Relaxed point defects in Se7Ca8As2Ga2 (P-3m1)

Each is one defect in a periodic cell, named by the atoms that it adds and removes. Nearby atoms may have rearranged, and its site needn't be the most stable one. Unless it was free, the lattice is the bulk crystal's, which may come from another functional.

One Se vacancy (As14Ca56Ga14Se48), relaxed in r2SCAN+rVV10:
132
Lattice="-10.294 -3.5659 0 8.2352 -7.1319 0 0 0 32.2258" pbc="T T T"
Se -4.118 -7.132 0.006
Se 0 -7.132 0.006
Se 4.118 -7.132 0.006
Se -6.176 -3.566 0.006
Se -2.059 -3.566 0.006
Se 2.059 -3.566 0.006
Se 0 0 0.006
Ca -2.059 -8.32 1.729
Ca 2.059 -8.32 1.729
Ca -8.235 -4.754 1.729
Ca -4.118 -4.755 1.73
Ca 0 -4.755 1.729
Ca 4.117 -4.755 1.729
Ca -2.059 -1.189 1.729
Se 0 -9.507 3.455
Se -6.177 -5.943 3.456
Se -2.059 -5.944 3.456
Se 2.059 -5.943 3.456
Se 6.175 -5.944 3.455
Se -4.117 -2.377 3.456
Se 0.002 -2.378 3.455
Ca -4.118 -7.134 5.177
Ca 0 -7.129 5.181
Ca 4.115 -7.133 5.181
Ca -6.178 -3.565 5.177
Ca -2.057 -3.565 5.177
Ca 2.061 -3.567 5.181
Ca 0 0 5.174
Se -2.058 -8.325 6.905
Se 2.047 -8.326 6.908
Se -8.24 -4.753 6.905
Se -4.118 -4.755 6.899
Se 4.128 -4.762 6.908
Se 0.001 -4.742 6.908
Se -2.055 -1.186 6.905
Ca -0.021 -9.523 8.636
Ca 6.199 -5.955 8.636
Ca -6.176 -5.947 8.62
Ca -2.056 -5.941 8.62
Ca 2.059 -5.943 8.621
Ca -4.121 -2.376 8.62
Ca -0.001 -2.352 8.636
Se -4.111 -7.141 10.339
Se -0.004 -7.143 10.339
Se 4.13 -7.13 10.339
Se -6.188 -3.567 10.339
Se -2.055 -3.555 10.339
Se 2.051 -3.557 10.339
Ca -2.058 -8.357 12.036
Ca -8.267 -4.737 12.036
Ca -2.028 -1.17 12.036
Ca 2.063 -8.321 12.057
Ca -4.118 -4.755 12.054
Ca -0.003 -4.758 12.057
Ca 4.116 -4.751 12.057
As -0.003 -9.511 13.919
As -2.06 -5.954 13.913
As -6.185 -5.936 13.913
As 2.059 -5.943 13.925
As 6.179 -5.945 13.919
As -4.108 -2.373 13.913
As 0 -2.374 13.919
Ga -4.123 -7.129 14.889
Ga -0.003 -7.133 14.893
Ga 4.12 -7.134 14.893
Ga -6.172 -3.563 14.889
Ga -2.059 -3.572 14.889
Ga 2.06 -3.563 14.893
Ga 0 0 14.898
Ga -4.12 -7.132 17.313
Ga 0 -7.134 17.317
Ga 4.119 -7.131 17.317
Ga -6.175 -3.564 17.313
Ga -2.058 -3.568 17.313
Ga 2.057 -3.565 17.317
Ga 0 0 17.321
As -2.06 -8.32 18.286
As 2.059 -8.32 18.286
As -8.234 -4.754 18.286
As -4.118 -4.755 18.284
As 0 -4.755 18.286
As 4.117 -4.754 18.286
As -2.059 -1.19 18.286
Ca 0 -9.509 20.165
Ca -6.176 -5.943 20.165
Ca -2.059 -5.943 20.165
Ca 2.059 -5.943 20.165
Ca 6.176 -5.944 20.165
Ca -4.118 -2.378 20.165
Ca 0 -2.377 20.165
Se -4.118 -7.132 21.885
Se 0 -7.132 21.884
Se 4.118 -7.132 21.884
Se -6.177 -3.566 21.885
Se -2.059 -3.566 21.885
Se 2.059 -3.566 21.884
Se 0 0 21.885
Ca -2.059 -8.32 23.609
Ca 2.059 -8.32 23.608
Ca -8.235 -4.755 23.609
Ca -4.118 -4.755 23.609
Ca 0 -4.755 23.608
Ca 4.118 -4.755 23.608
Ca -2.059 -1.189 23.609
Se 0 -9.509 25.334
Se -6.176 -5.943 25.334
Se -2.059 -5.943 25.334
Se 2.059 -5.943 25.334
Se 6.176 -5.943 25.334
Se -4.118 -2.377 25.334
Se 0 -2.377 25.334
Ca -4.118 -7.132 27.057
Ca 0 -7.132 27.057
Ca 4.118 -7.132 27.057
Ca -6.176 -3.566 27.057
Ca -2.059 -3.566 27.057
Ca 2.059 -3.566 27.057
Ca 0 0 27.057
Se -2.059 -8.321 28.783
Se 2.059 -8.321 28.783
Se -8.235 -4.755 28.783
Se -4.118 -4.755 28.783
Se 0 -4.755 28.783
Se 4.118 -4.755 28.783
Se -2.059 -1.189 28.783
Ca 0 -9.509 30.506
Ca -6.176 -5.943 30.506
Ca -2.059 -5.943 30.506
Ca 2.059 -5.943 30.506
Ca 6.176 -5.943 30.506
Ca -4.118 -2.377 30.506
Ca 0 -2.377 30.506
